Relaxed structures: P63/mmc Ti(10-10) on Fm-3m SrPo(100)

5 cells of Ti(10-10) on 3 of SrPo(100), with [0001] along [011]; the film is strained by +3.9% and −1.3% in the plane and −0.6% along its normal. The learned potential PET-MAD placed the film on the substrate, for up to three pairs of terminations. DFT then relaxed up to 6 Å on each side of the interface, with the rest of the substrate held and the rest of the film rigid, and the same atoms of each slab alone.

The interface (Po18Sr18Ti50), relaxed in r2SCAN+rVV10:
86
Lattice="4.8193 0 0 0 14.4579 0 0 0 44.8" pbc="T T F"
Po 4.81 0.007 7.218
Po 4.81 4.826 7.218
Po 4.81 9.645 7.218
Sr 2.401 2.418 7.34
Sr 2.401 7.237 7.34
Sr 2.401 12.056 7.34
Sr 4.818 0.007 10.63
Sr 4.818 4.826 10.63
Sr 4.818 9.646 10.63
Po 2.405 2.414 10.657
Po 2.405 7.233 10.657
Po 2.405 12.053 10.657
Po 0 0 14.028
Sr 2.41 2.41 14.028
Po 0 4.819 14.028
Sr 2.41 7.229 14.028
Po 0 9.639 14.028
Sr 2.41 12.048 14.028
Sr 0 0 17.436
Po 2.41 2.41 17.436
Sr 0 4.819 17.436
Po 2.41 7.229 17.436
Sr 0 9.639 17.436
Po 2.41 12.048 17.436
Sr 2.411 2.401 20.796
Po 0.001 4.813 20.782
Sr 2.411 7.228 20.785
Po 0.001 9.633 20.904
Sr 2.411 12.042 20.889
Po 0.001 14.453 20.913
Sr 0.003 4.818 24.145
Po 2.412 7.067 24.143
Po 2.412 2.564 24.17
Sr 0.002 0.1 24.423
Sr 0.002 9.509 24.407
Po 2.412 12.023 24.381
Ti 2.412 4.777 26.811
Ti 2.406 1.807 26.931
Ti 2.411 7.741 26.918
Ti 2.41 10.489 26.978
Ti 2.411 13.526 26.98
Ti 0.003 0.448 27.807
Ti 0.01 3.346 27.758
Ti 0.006 6.208 27.758
Ti 0.003 9.103 27.802
Ti 0.004 12.005 27.768
Ti 2.418 3.355 29.323
Ti 2.415 6.194 29.324
Ti 2.414 12.002 29.346
Ti 2.414 0.443 29.41
Ti 2.414 9.105 29.406
Ti 0.008 1.909 30.212
Ti 0.007 4.775 30.223
Ti 0.006 7.642 30.213
Ti 0.005 10.568 30.21
Ti 0.005 13.439 30.21
Ti 2.417 1.882 31.882
Ti 2.417 4.774 31.882
Ti 2.417 7.665 31.882
Ti 2.417 10.557 31.882
Ti 2.417 13.449 31.882
Ti 0.008 0.438 32.726
Ti 0.008 3.33 32.726
Ti 0.008 6.222 32.726
Ti 0.008 9.113 32.726
Ti 0.008 12.005 32.726
Ti 2.408 0.436 34.411
Ti 2.408 3.328 34.411
Ti 2.408 6.219 34.411
Ti 2.408 9.111 34.411
Ti 2.408 12.002 34.411
Ti 4.819 1.885 35.228
Ti 4.819 4.776 35.228
Ti 4.819 7.668 35.228
Ti 4.819 10.56 35.228
Ti 4.819 13.451 35.228
Ti 2.409 1.872 36.784
Ti 2.409 4.764 36.784
Ti 2.409 7.656 36.784
Ti 2.409 10.547 36.784
Ti 2.409 13.439 36.784
Ti 4.812 0.435 37.57
Ti 4.812 3.327 37.57
Ti 4.812 6.218 37.57
Ti 4.812 9.11 37.57
Ti 4.812 12.002 37.57

The strained slab of P63/mmc Ti(10-10) alone (Ti50), relaxed in r2SCAN+rVV10:
50
Lattice="4.8193 0 0 0 14.4579 0 0 0 24" pbc="T T F"
Ti 2.418 1.881 6.661
Ti 2.418 4.772 6.661
Ti 2.418 7.664 6.661
Ti 2.418 10.555 6.661
Ti 2.418 13.447 6.661
Ti 0.017 0.435 7.478
Ti 0.017 3.326 7.478
Ti 0.017 6.218 7.478
Ti 0.017 9.11 7.478
Ti 0.017 12.001 7.478
Ti 2.427 0.434 9.025
Ti 2.427 3.326 9.025
Ti 2.427 6.217 9.025
Ti 2.427 9.109 9.025
Ti 2.427 12.001 9.025
Ti 0.018 1.881 9.903
Ti 0.018 4.773 9.903
Ti 0.018 7.664 9.903
Ti 0.018 10.556 9.903
Ti 0.018 13.447 9.903
Ti 2.431 1.88 11.574
Ti 2.431 4.772 11.574
Ti 2.431 7.663 11.574
Ti 2.431 10.555 11.574
Ti 2.431 13.447 11.574
Ti 0.021 0.436 12.418
Ti 0.021 3.328 12.418
Ti 0.021 6.22 12.418
Ti 0.021 9.111 12.418
Ti 0.021 12.003 12.418
Ti 2.421 0.434 14.102
Ti 2.421 3.326 14.102
Ti 2.421 6.217 14.102
Ti 2.421 9.109 14.102
Ti 2.421 12 14.102
Ti 0.013 1.883 14.92
Ti 0.013 4.774 14.92
Ti 0.013 7.666 14.92
Ti 0.013 10.558 14.92
Ti 0.013 13.449 14.92
Ti 2.422 1.871 16.476
Ti 2.422 4.762 16.476
Ti 2.422 7.654 16.476
Ti 2.422 10.545 16.476
Ti 2.422 13.437 16.476
Ti 0.007 0.433 17.262
Ti 0.007 3.325 17.262
Ti 0.007 6.216 17.262
Ti 0.007 9.108 17.262
Ti 0.007 12 17.262
